Relaxed structures: Zn0.25Cd0.75Se/Zn0.25Mg0.75S0.25Se0.75 on InP(001)

Each layer is strained to the substrate's lattice, and an alloy is one quasirandom cell.

Bulk Zn0.25Mg0.75S0.25Se0.75, strained in its (001) plane (12 Mg, 4 S, 12 Se and 4 Zn atoms), relaxed in r2SCAN+rVV10:
32
Lattice="8.3226 0 0 0 8.3226 0 0 0 11.3106" pbc="T T T"
Zn 4.193 0.031 0.772
Zn 8.289 0.032 0.788
Mg 0.104 4.114 0.82
Mg 4.098 4.121 0.773
S 6.226 0.026 2.035
Se 2.096 0.07 2.117
Se 6.238 4.163 2.137
S 2.12 4.089 2.213
Mg 6.175 2.015 3.483
Zn 2.15 2.113 3.514
Mg 2.142 6.197 3.488
Mg 6.181 6.339 3.477
Se 0.054 2.081 4.839
S 4.106 2.082 4.849
Se 0.004 6.243 4.886
S 4.155 6.252 4.889
Mg 4.105 0.015 6.208
Mg 4.151 4.157 6.226
Mg 0.007 0.011 6.331
Mg 0.011 4.149 6.355
Se 6.191 8.317 7.711
Se 2.093 0.044 7.791
Se 2.112 4.103 7.833
Se 6.208 4.173 7.764
Zn 2.093 2.042 9.222
Mg 6.24 2.063 9.197
Mg 2.082 6.263 9.251
Mg 6.239 6.265 9.25
Se 0.058 2.021 10.635
Se 4.112 2.017 10.633
Se 0.006 6.289 10.745
Se 4.154 6.297 10.734

A superlattice of the two layers (17 Cd, 17 Mg, 8 S, 40 Se and 14 Zn atoms), relaxed in r2SCAN:
96
Lattice="8.3226 0 0 0 8.3226 0 0 0 35.4202" pbc="T T T"
Cd 4.082 4.158 0.642
Cd 4.068 0.008 0.693
Cd 0.049 4.165 0.744
Zn 0.079 0.019 0.791
Se 6.318 0.008 2.105
Se 6.195 4.175 2.205
Se 1.996 0 2.359
Se 2.1 4.17 2.419
Zn 2.061 2.072 3.755
Cd 6.227 2.06 3.752
Zn 2.061 6.258 3.774
Cd 6.23 6.283 3.777
Se 0.096 2.083 5.223
Se 4.037 2.071 5.225
Se 0.105 6.244 5.262
Se 4.03 6.251 5.262
Cd 0.058 0.021 6.868
Cd 4.097 0.018 6.883
Cd 0.049 4.143 6.873
Cd 4.088 4.141 6.883
Se 6.246 0 8.416
Se 6.243 4.162 8.434
Se 2.071 0.106 8.575
Se 2.056 4.037 8.594
Cd 2.064 6.242 10.048
Zn 2.058 2.056 10.071
Cd 6.273 2.071 10.066
Cd 6.286 6.252 10.061
Se 4.045 2.09 11.512
Se 0.125 1.981 11.615
Se 4.162 6.221 11.621
Se 0.028 6.34 11.723
Zn 0.077 0.025 13.15
Cd 4.101 0.025 13.166
Cd 0.084 4.132 13.183
Cd 4.062 4.124 13.209
Se 6.366 0.022 14.527
Se 6.242 4.158 14.678
Se 1.974 0.005 14.759
Se 2.064 4.158 14.957
Zn 2.051 2.007 16.235
Cd 6.277 2.038 16.217
Zn 2.052 6.317 16.237
Cd 6.28 6.3 16.206
Se 0.105 2.019 17.745
Se 4.064 1.997 17.657
Se 4.062 6.326 17.67
Se 0.111 6.308 17.758
Zn 4.184 0.013 19.107
Mg 4.061 4.149 19.063
Zn 8.308 0.015 19.168
Mg 0.112 4.15 19.177
Se 6.209 4.174 20.445
S 6.219 8.32 20.382
Se 2.116 0.05 20.505
S 2.131 4.103 20.576
Mg 6.172 2.016 21.819
Zn 2.164 2.115 21.88
Mg 2.158 6.189 21.894
Mg 6.174 6.316 21.853
Se 0.05 2.08 23.196
S 4.123 2.078 23.223
Se 0.002 6.242 23.273
S 4.169 6.245 23.295
Mg 4.13 0.021 24.614
Mg 4.151 4.14 24.627
Mg 0.029 0.025 24.721
Mg 0.019 4.135 24.737
Se 6.214 -0.001 26.119
Se 2.111 0.052 26.197
Se 2.113 4.105 26.233
Se 6.217 4.16 26.159
Mg 6.237 2.063 27.624
Zn 2.103 2.05 27.654
Mg 2.094 6.269 27.667
Mg 6.234 6.258 27.652
Se 0.056 2.032 29.061
Se 4.12 2.039 29.082
Se 0.003 6.284 29.151
Se 4.164 6.279 29.168
Zn 4.201 0.028 30.518
Zn 8.285 0.029 30.52
Mg 0.08 4.126 30.569
Mg 4.094 4.128 30.585
S 6.235 0.024 31.796
Se 2.09 0.065 31.846
S 2.08 4.097 31.995
Se 6.255 4.15 31.959
Mg 6.195 1.98 33.304
Zn 2.12 2.092 33.274
Mg 2.122 6.223 33.262
Mg 6.205 6.355 33.273
S 4.077 2.063 34.58
S 4.147 6.265 34.606
Se 0.082 1.966 34.689
Se 0.024 6.38 34.718
